Relaxed point defects in YRbSe2 (P63/mmc)

Each is one defect in a periodic cell, named by the atoms that it adds and removes. Nearby atoms may have rearranged, and its site needn't be the most stable one. Unless it was free, the lattice is the bulk crystal's, which may come from another functional.

Se in place of one Y atom (Rb14Se29Y13, charge -3), relaxed in r2SCAN:
56
Lattice="8.4415 7.3105 0 -2.1104 10.9658 0 0 0 15.9193" pbc="T T T"
Y 4.4 7.342 0
Y 2.087 10.992 0.026
Y 6.423 10.968 0.043
Y 4.346 14.817 0.037
Y 0.031 7.397 0.054
Se 4.261 12.266 1.5
Se 0.101 4.863 1.598
Se 4.255 4.934 1.565
Se 2.183 8.541 1.586
Se 0.204 12.278 1.662
Se 6.178 8.813 1.825
Se 6.462 15.544 1.839
Rb 6.439 6.177 3.819
Rb 0.097 2.397 3.868
Rb 2.15 6.13 3.906
Rb 0.016 9.796 3.859
Rb 2.267 13.502 3.912
Rb 4.069 9.908 3.97
Rb 6.36 13.154 3.969
Se 0.026 4.868 6.42
Se 4.249 4.909 6.403
Se 2.113 8.537 6.412
Se 6.352 8.561 6.415
Se 0.03 12.181 6.411
Se 6.332 15.851 6.4
Se 4.236 12.2 6.472
Y 2.127 3.65 7.934
Y -0.012 7.337 7.94
Y 0.005 0.009 7.977
Y 4.25 7.339 7.959
Y 2.122 10.95 7.977
Y 6.359 10.972 7.991
Y 4.229 14.655 7.973
Se 2.093 6.124 9.449
Se 0.039 2.464 9.546
Se 6.317 6.102 9.538
Se 0.016 9.746 9.532
Se 4.259 9.761 9.543
Se 2.114 13.367 9.494
Se 6.331 13.439 9.519
Rb 3.687 4.588 11.86
Rb -0.022 5.092 12.012
Rb 2.292 8.467 12.029
Rb 6.451 8.517 12.096
Rb -0.035 12.104 12.132
Rb 4.258 12.242 12.052
Rb 6.41 15.924 12.068
Se 5.78 5.698 13.749
Se 0.047 2.717 14.237
Se 0.239 9.649 14.292
Se 2.128 6.126 14.442
Se 4.335 9.782 14.356
Se 2.142 13.367 14.367
Se 6.35 13.502 14.379
Se 7.112 6.696 15.409
Y 2.114 3.595 15.917

Se in place of one Y atom (Rb14Se29Y13, charge -2, atomic moments summing to 0.6 μB), loosely relaxed in r2SCAN:
56
Lattice="8.4415 7.3105 0 -2.1104 10.9658 0 0 0 15.9193" pbc="T T T"
Y 2.079 3.57 0.001
Y 4.313 7.316 0.045
Y 2.066 10.983 0.005
Y 4.253 14.712 0.072
Se 4.259 12.221 1.528
Se 0.051 4.894 1.571
Se 4.199 4.898 1.588
Se 2.158 8.53 1.583
Se 0.174 12.252 1.637
Se 6.427 15.611 1.743
Se 6.199 8.764 1.756
Rb 0.094 2.42 3.883
Rb 2.118 6.112 3.932
Rb 6.386 6.145 3.883
Rb 0.011 9.799 3.884
Rb 2.218 13.462 3.941
Rb 4.108 9.855 3.989
Rb 6.353 13.247 3.984
Se 0.029 4.876 6.403
Se 4.247 4.897 6.403
Se 2.112 8.536 6.407
Se 6.354 8.555 6.402
Se 0.027 12.187 6.401
Se 4.236 12.197 6.449
Se 6.337 15.854 6.391
Y 2.123 3.653 7.938
Y -0.007 7.329 7.943
Y 4.248 7.332 7.95
Y -2.094 10.979 7.964
Y 2.117 10.962 7.966
Y 6.367 10.98 7.97
Y 4.237 14.646 7.967
Se 0.034 2.458 9.524
Se 2.108 6.114 9.463
Se 6.329 6.105 9.533
Se 0.021 9.749 9.516
Se 4.253 9.767 9.511
Se 2.116 13.385 9.498
Se 6.334 13.428 9.518
Rb 3.956 4.72 11.856
Rb 0.003 5.039 11.986
Rb 2.266 8.482 11.995
Rb 6.415 8.599 11.997
Rb 4.244 12.205 12.017
Rb 6.434 15.893 11.991
Rb -0.034 12.142 12.089
Se 6.012 5.891 13.922
Se 0.006 2.663 14.255
Se 0.195 9.658 14.28
Se 2.165 6.092 14.404
Se 4.308 9.752 14.372
Se 2.148 13.399 14.359
Se 6.318 13.506 14.365
Se 7.195 6.665 15.848
Y 0.062 7.378 15.891
Y 6.407 11.004 15.89

Rb in place of one Se atom (Rb15Se27Y14, charge +1), relaxed in r2SCAN:
56
Lattice="8.4415 7.3105 0 -2.1104 10.9658 0 0 0 15.9193" pbc="T T T"
Y 0.007 7.288 0.017
Y 4.209 7.3 0.041
Y 2.098 10.967 0.078
Y 4.252 14.615 0.061
Se 0.009 4.839 1.502
Se 6.343 8.537 1.501
Se -0.029 12.203 1.525
Se 4.195 4.864 1.55
Se 2.108 8.511 1.573
Se 4.255 12.157 1.564
Se 6.361 15.855 1.556
Rb -0.004 2.457 3.921
Rb 6.316 6.096 3.92
Rb 0.016 9.747 3.941
Rb 2.135 13.417 3.94
Rb 6.348 13.396 3.924
Rb 2.111 6.098 3.96
Rb 4.21 9.754 3.958
Se 6.314 8.561 6.347
Se 0.027 12.213 6.32
Se 6.332 15.788 6.324
Se -0.001 4.922 6.378
Se 4.248 4.919 6.394
Se 2.109 8.562 6.411
Se 4.205 12.231 6.388
Y 6.337 18.222 7.668
Y 2.117 3.686 7.844
Y 0.007 7.345 7.938
Y 4.222 7.346 7.933
Y 2.105 11.003 7.935
Y 6.33 11.009 7.861
Y 4.223 14.642 7.938
Se 2.106 6.088 9.486
Se 6.4 6.193 9.474
Se -0.083 9.848 9.482
Se 4.245 9.79 9.505
Se 2.082 13.438 9.49
Se 6.356 13.424 9.474
Rb -0.001 1.641 10.804
Rb 4.201 4.779 11.919
Rb 2.005 8.483 11.882
Rb 4.366 12.22 11.922
Rb 6.3 15.858 11.942
Rb -0.002 5.089 12.009
Rb 5.603 8.185 12.142
Rb 0.732 11.862 12.146
Se -0.001 2.395 14.222
Se 2.146 6.108 14.341
Se 6.315 6.034 14.403
Se 0.002 9.695 14.394
Se 4.125 9.79 14.4
Se 2.186 13.422 14.438
Se 6.332 13.419 14.375
Y 2.111 3.649 15.871
Y 6.336 10.958 15.868
Y 6.329 18.268 15.88

Rb in place of one Se atom (Rb15Se27Y14, charge +3), relaxed in r2SCAN:
56
Lattice="8.4415 7.3105 0 -2.1104 10.9658 0 0 0 15.9193" pbc="T T T"
Y 0.01 7.304 0.025
Y 4.222 7.32 0.024
Y 2.102 10.958 0.023
Y 4.221 14.62 0.049
Se 0.013 4.834 1.507
Se 6.361 8.556 1.507
Se -0.036 12.192 1.508
Se 4.208 4.893 1.559
Se 2.114 8.528 1.57
Se 4.214 12.156 1.557
Se 6.36 15.842 1.558
Rb 6.415 6.152 3.816
Rb 6.342 13.304 3.819
Rb 2.025 13.437 3.817
Rb -0.001 2.436 3.881
Rb 2.066 6.113 3.899
Rb 4.226 9.694 3.902
Rb 0.044 9.774 3.9
Se 4.469 5.042 6.278
Se 3.959 12.298 6.283
Se 6.364 15.549 6.287
Se 2.112 8.525 6.463
Se -0.136 12.253 6.541
Se 0.009 4.715 6.55
Se 6.465 8.61 6.552
Y 2.493 3.882 7.623
Y 5.946 11.17 7.64
Y 6.341 17.838 7.639
Y 0.07 7.206 7.984
Y 4.278 7.412 7.986
Y 1.988 10.958 7.987
Y 4.221 14.615 8.021
Se 2.157 5.976 9.499
Se 6.439 6.155 9.491
Se -0.116 9.758 9.502
Se 4.279 9.835 9.497
Se 6.337 13.267 9.487
Se 1.991 13.462 9.489
Rb 0.036 2.456 9.76
Rb 4.253 4.856 12.026
Rb 2.11 8.523 11.98
Rb 4.217 12.219 12.025
Rb 6.299 15.817 12.027
Rb 0.006 5.141 12.17
Rb 6.103 8.405 12.161
Rb 0.23 12.041 12.171
Se 0.001 2.436 14.199
Se 2.145 6.121 14.373
Se 6.32 6.063 14.396
Se 0.007 9.699 14.371
Se 4.176 9.76 14.37
Se 2.14 13.408 14.397
Se 6.308 13.424 14.397
Y 2.124 3.664 15.884
Y -2.107 10.95 15.882
Y 6.318 10.969 15.882

Rb in place of one Se atom (Rb15Se27Y14, charge +2, atomic moments summing to 0.5 μB), loosely relaxed in r2SCAN:
56
Lattice="8.4415 7.3105 0 -2.1104 10.9658 0 0 0 15.9193" pbc="T T T"
Y 0.009 7.283 0.032
Y 4.211 7.295 0.046
Y 2.1 10.957 0.068
Y 4.242 14.606 0.074
Se 0.013 4.817 1.5
Se 6.357 8.54 1.51
Se -0.035 12.198 1.522
Se 4.198 4.861 1.568
Se 2.113 8.512 1.586
Se 4.236 12.143 1.572
Se 6.36 15.842 1.575
Rb 0 2.445 3.912
Rb 2.092 6.106 3.936
Rb 6.343 6.115 3.884
Rb 0.038 9.76 3.929
Rb 6.343 13.326 3.871
Rb 2.077 13.413 3.913
Rb 4.234 9.715 3.952
Se 6.322 15.668 6.278
Se 0.004 4.917 6.364
Se 4.304 4.957 6.355
Se 2.115 8.556 6.437
Se 6.381 8.564 6.421
Se -0.03 12.211 6.41
Se 4.133 12.249 6.355
Y 6.339 18.003 7.613
Y 2.219 3.789 7.754
Y 6.224 11.097 7.765
Y 0.034 7.297 7.954
Y 4.245 7.375 7.955
Y 2.077 10.982 7.964
Y 4.187 14.614 7.982
Se 2.122 6.078 9.504
Se 6.435 6.19 9.48
Se -0.101 9.841 9.494
Se 4.306 9.801 9.518
Se 1.999 13.439 9.509
Se 6.337 13.39 9.488
Rb 0.01 1.83 10.524
Rb 2.065 8.521 11.935
Rb 4.243 4.83 11.974
Rb 4.274 12.222 11.978
Rb 6.302 15.832 11.991
Rb 0.005 5.125 12.053
Rb 5.839 8.284 12.199
Rb 0.496 11.942 12.211
Se 0 2.385 14.139
Se 6.318 6.03 14.417
Se 2.145 6.109 14.356
Se 0.007 9.678 14.402
Se 4.138 9.769 14.402
Se 2.178 13.411 14.431
Se 6.324 13.412 14.389
Y 2.121 3.65 15.871
Y 6.327 10.953 15.871
Y 6.333 18.253 15.888

Rb in place of one Y atom (Rb15Se28Y13, charge -2), relaxed in r2SCAN:
56
Lattice="8.4415 7.3105 0 -2.1104 10.9658 0 0 0 15.9193" pbc="T T T"
Y 6.345 10.96 -0.001
Y 4.219 14.644 0.004
Se 4.219 12.184 1.526
Se 0.031 4.847 1.576
Se 4.228 4.92 1.574
Se 2.064 8.516 1.574
Se 6.08 8.69 1.699
Se 0.26 12.326 1.699
Se 6.313 15.552 1.701
Rb 0.013 2.393 3.881
Rb 2.109 6.093 3.928
Rb 6.359 6.133 3.884
Rb -0.051 9.759 3.883
Rb 4.064 9.832 3.973
Rb 6.332 13.234 3.975
Rb 2.257 13.497 3.974
Se 0.011 4.859 6.405
Se 4.227 4.895 6.405
Se 2.09 8.527 6.405
Se 6.332 8.544 6.393
Se 0.009 12.178 6.393
Se 4.22 12.186 6.449
Se 6.318 15.836 6.393
Y 2.113 3.642 7.946
Y -0.018 7.316 7.946
Y 4.229 7.324 7.947
Y 8.438 7.312 7.958
Y 2.098 10.956 7.969
Y 6.343 10.964 7.969
Y 4.214 14.638 7.969
Se 0.008 2.444 9.521
Se 2.105 6.095 9.465
Se 6.316 6.101 9.523
Se -0.006 9.736 9.521
Se 4.236 9.753 9.511
Se 2.099 13.386 9.51
Se 6.315 13.42 9.51
Rb 4.067 4.786 11.941
Rb -0.007 5.047 11.94
Rb 2.26 8.449 11.942
Rb 6.375 8.522 12.032
Rb -0.035 12.148 12.031
Rb 4.215 12.188 11.987
Rb 6.311 15.888 12.033
Se 0.011 2.73 14.215
Se 6.064 5.957 14.216
Se 0.243 9.591 14.216
Se 4.26 9.766 14.341
Se 2.096 13.363 14.342
Se 6.293 13.434 14.339
Se 2.104 6.098 14.388
Y 2.105 3.64 15.912
Y -0.022 7.322 15.916
Y 4.236 7.322 15.916
Rb 8.437 7.313 15.917
Y 2.088 10.959 15.918

Rb in place of one Y atom (Rb15Se28Y13, charge -1, atomic moments summing to 0.6 μB), relaxed in r2SCAN:
56
Lattice="8.4415 7.3105 0 -2.1104 10.9658 0 0 0 15.9193" pbc="T T T"
Y 2.129 3.646 0.024
Y 4.23 7.328 0.005
Y 6.335 10.966 0.012
Se 4.239 12.209 1.534
Se 0.024 4.857 1.578
Se 4.235 4.91 1.575
Se 2.068 8.517 1.566
Se 6.081 8.681 1.689
Se 0.269 12.319 1.695
Se 6.306 15.533 1.678
Rb 0.015 2.395 3.92
Rb 6.358 6.125 3.925
Rb -0.043 9.751 3.925
Rb 2.114 6.092 3.964
Rb 4.084 9.825 4.011
Rb 6.34 13.252 4.025
Rb 2.248 13.485 4.016
Se 0.013 4.858 6.404
Se 4.228 4.896 6.404
Se 2.089 8.528 6.402
Se 6.332 8.544 6.392
Se 0.009 12.177 6.392
Se 4.22 12.186 6.449
Se 6.318 15.837 6.393
Y 2.113 3.643 7.945
Y -0.016 7.315 7.946
Y 4.227 7.325 7.947
Y 8.439 7.313 7.958
Y 2.098 10.956 7.969
Y 6.343 10.965 7.968
Y 4.211 14.637 7.97
Se 0.008 2.443 9.523
Se 2.105 6.095 9.467
Se 6.316 6.103 9.523
Se -0.008 9.736 9.522
Se 4.237 9.753 9.513
Se 2.096 13.385 9.511
Se 6.312 13.423 9.51
Rb 4.077 4.796 11.899
Rb -0.015 5.029 11.89
Rb 2.241 8.456 11.904
Rb 6.367 8.53 11.99
Rb -0.033 12.155 11.99
Rb 4.21 12.189 11.951
Rb 6.31 15.886 11.995
Se 0.019 2.748 14.238
Se 6.056 5.963 14.22
Se 0.243 9.601 14.226
Se 4.257 9.765 14.349
Se 2.089 13.372 14.34
Se 6.301 13.424 14.337
Se 2.086 6.073 14.381
Y -0.011 7.315 15.903
Rb 8.438 7.313 15.917
Y 2.095 10.953 15.91
Y 4.195 14.635 15.89

Y in place of one Se atom (Rb14Se27Y15, charge +1, atomic moments summing to 1.4 μB), loosely relaxed in r2SCAN:
56
Lattice="8.4415 7.3105 0 -2.1104 10.9658 0 0 0 15.9193" pbc="T T T"
Y -0.002 0.009 0.025
Y 0.009 7.303 0.004
Y 4.205 7.312 0.022
Y 6.333 10.967 0.001
Y 4.256 14.639 0.048
Y 2.098 10.982 0.066
Se 0.019 4.87 1.534
Se 4.209 4.89 1.564
Se 2.111 8.517 1.571
Se 6.323 8.544 1.558
Se -0.003 12.216 1.57
Se 4.236 12.182 1.569
Se 6.354 15.838 1.58
Rb -0.002 2.489 3.921
Rb 6.302 6.091 3.913
Rb 0.04 9.729 3.906
Rb 6.358 13.268 3.919
Rb 2.196 13.469 3.945
Rb 2.095 6.094 3.995
Rb 4.168 9.777 3.967
Se 0.107 12.242 6.234
Se 6.342 15.605 6.233
Se 6.274 8.613 6.339
Se 4.254 4.922 6.438
Se 2.077 8.563 6.432
Se 4.234 12.211 6.44
Se -0.009 4.848 6.472
Y -2.081 10.823 7.287
Y 2.136 3.661 7.908
Y 2.126 11.025 7.942
Y 0.002 7.289 7.955
Y 4.189 7.365 7.957
Y 6.309 10.989 8.021
Y 4.223 14.626 7.964
Se 6.476 6.277 9.436
Se -0.156 9.95 9.442
Se 2.095 6.104 9.517
Se 4.168 9.759 9.548
Se 2.074 13.427 9.544
Se 6.334 13.464 9.539
Y 0.016 1.053 10.007
Rb 0.003 4.87 11.949
Rb 4.255 4.914 11.94
Rb 2.017 8.542 11.939
Rb 4.263 12.205 11.967
Rb 6.312 15.818 12.023
Rb 6.019 8.554 12.191
Rb 0.323 12.183 12.253
Se 0 2.417 14.329
Se 2.119 6.103 14.347
Se 6.329 6.092 14.399
Se -0.004 9.743 14.405
Se 4.145 9.786 14.421
Se 2.181 13.447 14.438
Se 6.337 13.401 14.382
Y 2.117 3.673 15.913

Y in place of one Se atom (Rb14Se27Y15, charge +3, atomic moments summing to 1.2 μB), loosely relaxed in r2SCAN:
56
Lattice="8.4415 7.3105 0 -2.1104 10.9658 0 0 0 15.9193" pbc="T T T"
Y 2.126 3.643 0.022
Y 0.026 7.309 0.047
Y 6.345 10.969 0.021
Y 4.245 14.619 0.012
Se 4.28 4.91 1.522
Se 6.338 8.544 1.546
Se 2.142 8.567 1.539
Se 0.04 4.87 1.582
Se -0.011 12.164 1.551
Se 4.221 12.193 1.564
Se 6.375 15.824 1.567
Rb 2.314 6.233 3.811
Rb 6.532 6.176 3.807
Rb 1.979 13.539 3.753
Rb -0.012 2.426 3.865
Rb 0.081 9.776 3.919
Rb 4.241 9.771 3.878
Rb 6.346 13.34 3.905
Se 0.457 4.901 6.18
Se 3.699 12.355 6.244
Se 4.679 5.155 6.28
Se 6.444 15.739 6.393
Se 2.236 8.603 6.499
Se -0.343 12.322 6.722
Se 6.455 8.765 6.835
Y 2.853 3.776 7.632
Y 0.159 7.224 7.84
Y 5.175 10.934 7.926
Y 4.383 14.599 7.948
Y 4.214 7.274 8.133
Y 1.732 10.928 8.104
Y 6.269 17.943 8.094
Y -0.186 3.364 8.303
Se 6.533 12.942 9.274
Se 2.053 5.758 9.464
Se 2.299 13.366 9.528
Se 6.295 5.963 9.629
Se -0.116 9.517 9.621
Se 3.822 9.591 9.782
Rb 0.021 12.153 12.026
Rb 4.194 4.824 12.081
Rb 6.32 8.508 12.058
Rb 4.26 12.174 12.096
Rb 6.286 15.754 12.104
Rb 0.034 4.869 12.17
Rb 1.965 8.382 12.161
Se 0.012 2.424 14.371
Se 2.12 6.061 14.421
Se 6.339 6.087 14.37
Se -0.014 9.742 14.386
Se 4.225 9.747 14.363
Se 2.121 13.396 14.379
Se 6.363 13.392 14.401
Y 4.24 7.326 15.904
Y -2.104 10.951 15.916
Y 2.122 10.972 15.912

Y in place of one Se atom (Rb14Se27Y15, charge +5), relaxed in r2SCAN:
56
Lattice="8.4415 7.3105 0 -2.1104 10.9658 0 0 0 15.9193" pbc="T T T"
Y 4.202 7.315 0.018
Y 8.422 7.309 0.003
Y 2.067 10.95 0.006
Y 4.208 14.608 0.013
Se 0.014 4.852 1.513
Se 4.188 4.88 1.539
Se 2.104 8.512 1.549
Se 6.328 8.564 1.549
Se 4.156 12.146 1.513
Se -0.041 12.187 1.537
Se 6.341 15.819 1.548
Rb 6.245 13.217 3.621
Rb 6.344 6.094 3.682
Rb 0.073 9.709 3.746
Rb 0.017 2.49 3.777
Rb 2.085 6.123 3.836
Rb 4.176 9.735 3.843
Rb 2.019 13.457 3.766
Se 4.53 5.123 6.341
Se 3.855 12.359 6.342
Se 6.575 14.999 6.26
Se 6.571 8.748 6.519
Se 2.009 8.526 6.551
Se -0.204 12.337 6.641
Y 6.472 17.441 7.082
Se 0.041 4.257 7.889
Y 4.301 7.518 7.938
Y 5.753 11.313 7.884
Y 2.737 3.957 7.961
Y 1.985 10.973 8.026
Y 4.252 14.663 8.062
Y 0.139 7.211 8.317
Y -0.115 1.637 8.675
Se 6.738 6.482 9.266
Se -0.304 9.928 9.375
Se 2.457 6.223 9.629
Se 4.222 9.855 9.569
Se 2.129 13.432 9.627
Se 6.185 13.504 9.654
Rb 0.014 4.958 12.104
Rb 2.077 8.584 12.124
Rb 6.276 15.89 12.127
Rb 4.296 4.868 12.155
Rb 6.155 8.466 12.213
Rb 0.102 12.135 12.211
Rb 4.218 12.196 12.159
Se -0.028 2.428 14.286
Se 2.116 6.101 14.357
Se 6.315 6.087 14.421
Se -0.034 9.731 14.385
Se 4.175 9.747 14.396
Se 2.105 13.399 14.398
Se 6.324 13.412 14.381
Y 2.1 3.656 15.885
Y 0 7.297 15.909
Y 6.308 10.965 15.889

Y in place of one Se atom (Rb14Se27Y15, charge -1), loosely relaxed in r2SCAN:
56
Lattice="8.4415 7.3105 0 -2.1104 10.9658 0 0 0 15.9193" pbc="T T T"
Y 0.006 7.296 0.012
Y -2.103 10.95 0.03
Y 2.089 10.969 0.041
Y 6.341 10.969 0.025
Y 4.228 14.58 0.04
Y 4.209 7.298 0.064
Se 0.024 4.857 1.565
Se 4.226 4.866 1.581
Se 2.113 8.522 1.592
Se 6.345 8.527 1.592
Se -0.013 12.188 1.584
Se 4.219 12.16 1.595
Se 6.345 15.828 1.585
Rb 0.026 2.436 4.042
Rb 2.134 6.104 3.986
Rb 6.361 6.126 4.041
Rb 0.058 9.734 3.983
Rb 6.363 13.345 3.951
Rb 2.095 13.45 3.971
Rb 4.305 9.744 4.052
Se 0.075 4.934 6.345
Se 0.109 12.165 6.346
Se 4.16 12.297 6.296
Se 6.397 15.712 6.285
Se 4.198 4.897 6.398
Se 2.189 8.532 6.366
Se 6.487 8.619 6.592
Y -1.877 10.718 7.814
Y 0.058 7.307 7.93
Y 4.184 7.266 7.944
Y 2.214 10.975 7.946
Y 6.261 11.31 7.865
Y 4.26 14.69 7.942
Y 2.056 3.578 7.954
Y 7.186 9.042 9.364
Se 2.15 6.045 9.527
Se 6.4 6.192 9.502
Se 0.156 9.685 9.515
Se 4.324 9.743 9.503
Se 2.141 13.41 9.505
Se 6.357 13.596 9.562
Rb 4.253 4.824 11.921
Rb -0.011 4.881 11.898
Rb 2.13 8.509 11.94
Rb 0.036 12.158 11.906
Rb 4.304 12.172 11.894
Rb 6.364 15.966 11.916
Rb 6.121 8.416 12.29
Se -0.01 2.414 14.361
Se 6.318 6.032 14.431
Se 2.13 6.082 14.366
Se 0.006 9.734 14.382
Se 4.176 9.759 14.436
Se 2.121 13.38 14.369
Se 6.336 13.4 14.372
Y 2.112 3.639 15.914

Y in place of one Se atom (Rb14Se27Y15, charge +2, atomic moments summing to 0.5 μB), loosely relaxed in r2SCAN:
56
Lattice="8.4415 7.3105 0 -2.1104 10.9658 0 0 0 15.9193" pbc="T T T"
Y 2.124 3.639 0.026
Y -2.105 10.949 -0.001
Y 6.342 10.965 0.023
Y 4.243 14.616 0.014
Y 0.023 7.308 0.055
Se 4.279 4.903 1.528
Se 2.144 8.565 1.545
Se 0.036 4.867 1.584
Se 6.34 8.54 1.552
Se -0.012 12.164 1.556
Se 4.217 12.191 1.566
Se 6.369 15.827 1.575
Rb 2.332 6.24 3.846
Rb 1.955 13.542 3.808
Rb -0.016 2.434 3.913
Rb 6.527 6.186 3.862
Rb 4.26 9.778 3.923
Rb 6.347 13.347 3.943
Rb 0.091 9.784 3.956
Se 0.425 4.957 6.153
Se 3.766 12.366 6.223
Se 4.63 5.117 6.282
Se 6.447 15.774 6.374
Se 2.24 8.598 6.482
Se -0.293 12.295 6.663
Se 6.438 8.749 6.81
Y 2.82 3.725 7.711
Y 0.14 7.231 7.854
Y 4.4 14.596 7.919
Y 5.182 10.922 7.995
Y 4.225 7.252 8.104
Y 1.798 10.918 8.081
Y 6.274 17.991 8.073
Y -0.214 3.424 8.281
Se 6.509 13.028 9.304
Se 2.04 5.803 9.475
Se 2.339 13.335 9.546
Se 6.311 5.964 9.616
Se -0.106 9.559 9.607
Se 3.809 9.525 9.811
Rb 4.192 4.829 12.039
Rb 6.323 8.495 12.018
Rb 0.018 12.158 11.981
Rb 6.283 15.735 12.049
Rb 0.026 4.851 12.118
Rb 1.921 8.354 12.129
Rb 4.275 12.148 12.071
Se 0.009 2.423 14.372
Se 2.115 6.055 14.422
Se 6.34 6.08 14.368
Se -0.02 9.739 14.384
Se 4.222 9.737 14.363
Se 2.12 13.394 14.373
Se 6.366 13.391 14.4
Y 4.241 7.321 15.906
Y 2.12 10.968 15.912

Y in place of one Se atom (Rb14Se27Y15, charge +4, atomic moments summing to 0.8 μB), relaxed in r2SCAN:
56
Lattice="8.4415 7.3105 0 -2.1104 10.9658 0 0 0 15.9193" pbc="T T T"
Y 2.128 3.643 0.012
Y 6.348 10.969 0.013
Y 4.248 14.62 0.011
Y 0.032 7.302 0.054
Se 4.279 4.91 1.505
Se 2.147 8.573 1.537
Se 6.344 8.552 1.54
Se -0.016 12.166 1.547
Se 4.221 12.184 1.549
Se 0.048 4.857 1.575
Se 6.381 15.824 1.558
Rb 6.517 6.16 3.747
Rb 2.01 13.536 3.701
Rb -0.004 2.408 3.84
Rb 2.345 6.248 3.773
Rb 6.329 13.323 3.84
Rb 0.088 9.758 3.881
Rb 4.242 9.777 3.86
Se 0.434 4.965 6.081
Se 4.742 5.22 6.306
Se 3.613 12.378 6.291
Se 6.443 15.64 6.331
Se 2.254 8.619 6.533
Se -0.427 12.345 6.884
Se 6.505 8.788 6.953
Y 2.938 3.756 7.58
Y 0.174 7.238 7.83
Y 5.149 10.939 7.931
Y 4.392 14.568 7.989
Y 6.224 17.786 7.96
Y -0.126 3.505 8.172
Y 4.221 7.297 8.177
Y 1.722 10.924 8.165
Se 6.545 12.925 9.263
Se 2.011 5.658 9.416
Se 6.32 5.97 9.648
Se -0.186 9.521 9.605
Se 2.287 13.384 9.558
Se 3.809 9.611 9.816
Rb 4.193 4.832 12.106
Rb 6.26 8.49 12.123
Rb 0.09 12.118 12.117
Rb 4.267 12.187 12.124
Rb 6.282 15.755 12.141
Rb 0.023 4.928 12.21
Rb 1.956 8.389 12.185
Se 0.013 2.421 14.333
Se 2.127 6.066 14.424
Se 6.336 6.087 14.378
Se -0.016 9.731 14.396
Se 4.217 9.753 14.366
Se 2.13 13.4 14.386
Se 6.362 13.396 14.413
Y 4.241 7.333 15.905
Y -2.104 10.951 15.912
Y 2.117 10.972 15.913

Y in place of one Rb atom (Rb13Se28Y15, charge +2), relaxed in r2SCAN:
56
Lattice="8.4415 7.3105 0 -2.1104 10.9658 0 0 0 15.9193" pbc="T T T"
Y 4.187 7.273 0.046
Y -0.01 7.357 0.048
Y 2.16 10.948 0.047
Y 4.223 14.619 0.003
Y 2.102 3.637 0.103
Y 8.433 7.326 0.103
Y 6.353 10.962 0.104
Se 4.244 4.874 1.575
Se 2.115 8.526 1.587
Se 4.212 12.196 1.575
Se 6.326 15.821 1.576
Se 0.008 4.682 1.877
Se 6.498 8.627 1.878
Se -0.17 12.279 1.884
Y -0.004 2.44 3.984
Rb 6.326 5.988 3.973
Rb 2.218 6.146 3.973
Rb 0 9.626 3.972
Rb 4.121 9.807 3.973
Rb 2.207 13.448 3.973
Rb 6.246 13.457 3.973
Se 0.008 4.675 6.066
Se 6.503 8.629 6.065
Se -0.168 12.277 6.066
Se 4.242 4.873 6.375
Se 2.113 8.525 6.362
Se 4.213 12.196 6.373
Se 6.327 15.821 6.373
Y 2.102 3.635 7.847
Y 8.431 7.326 7.846
Y 6.353 10.962 7.844
Y 4.181 7.271 7.906
Y -0.011 7.362 7.905
Y 2.163 10.948 7.903
Y 4.223 14.618 7.946
Se 0 2.436 9.406
Se 2.079 6.071 9.41
Se 6.329 6.146 9.439
Se 4.253 9.73 9.411
Se -0.002 9.781 9.408
Se 2.061 13.373 9.436
Se 6.38 13.372 9.44
Rb 0.021 4.838 11.936
Rb 4.205 4.872 11.936
Rb 2.109 8.529 11.937
Rb 6.35 8.56 11.935
Rb -0.037 12.18 11.936
Rb 4.228 12.169 11.935
Rb 6.341 15.852 11.936
Se 6.33 6.147 14.428
Se 2.062 13.372 14.432
Se 6.378 13.372 14.427
Se 0.001 2.435 14.461
Se 2.08 6.073 14.459
Se 4.251 9.731 14.457
Se -0.002 9.78 14.461

Y in place of one Rb atom (Rb13Se28Y15, charge +1, atomic moments summing to 0.6 μB), loosely relaxed in r2SCAN:
56
Lattice="8.4415 7.3105 0 -2.1104 10.9658 0 0 0 15.9193" pbc="T T T"
Y 0.002 7.36 0.035
Y 4.226 14.623 -0.001
Y 2.106 3.634 0.099
Y 4.227 7.299 0.057
Y 8.435 7.332 0.091
Y 2.113 10.965 0.062
Y 6.334 10.951 0.1
Se 4.254 4.877 1.571
Se 2.114 8.527 1.591
Se 4.2 12.201 1.573
Se 6.334 15.818 1.571
Se 0.004 4.709 1.84
Se 6.45 8.576 1.779
Se -0.118 12.224 1.775
Y -0.001 2.579 3.987
Rb 6.345 6.013 3.974
Rb 2.215 6.131 3.974
Rb -0.002 9.659 3.974
Rb 4.192 9.802 3.974
Rb 2.122 13.441 3.974
Rb 6.239 13.443 3.974
Se 0.003 4.709 6.109
Se 6.451 8.578 6.168
Se -0.12 12.226 6.172
Se 4.254 4.877 6.378
Se 2.114 8.526 6.358
Se 4.2 12.201 6.375
Se 6.335 15.818 6.379
Y 2.107 3.634 7.85
Y 4.227 7.298 7.892
Y 8.434 7.331 7.858
Y 0.002 7.361 7.915
Y 2.114 10.964 7.886
Y 6.333 10.951 7.85
Y 4.226 14.622 7.949
Se -0.002 2.443 9.423
Se 2.095 6.07 9.408
Se 4.233 9.74 9.42
Se -0.003 9.752 9.443
Se 6.379 13.363 9.443
Se 6.332 6.123 9.471
Se 2.067 13.377 9.451
Rb 0.033 4.851 11.934
Rb 4.204 4.877 11.934
Rb 2.118 8.518 11.934
Rb 6.338 8.56 11.934
Rb -0.038 12.168 11.935
Rb 4.225 12.171 11.934
Rb 6.338 15.831 11.934
Se -0.002 2.443 14.444
Se 6.333 6.124 14.398
Se 4.233 9.741 14.447
Se -0.003 9.752 14.425
Se 2.066 13.378 14.417
Se 6.379 13.364 14.426
Se 2.094 6.071 14.461
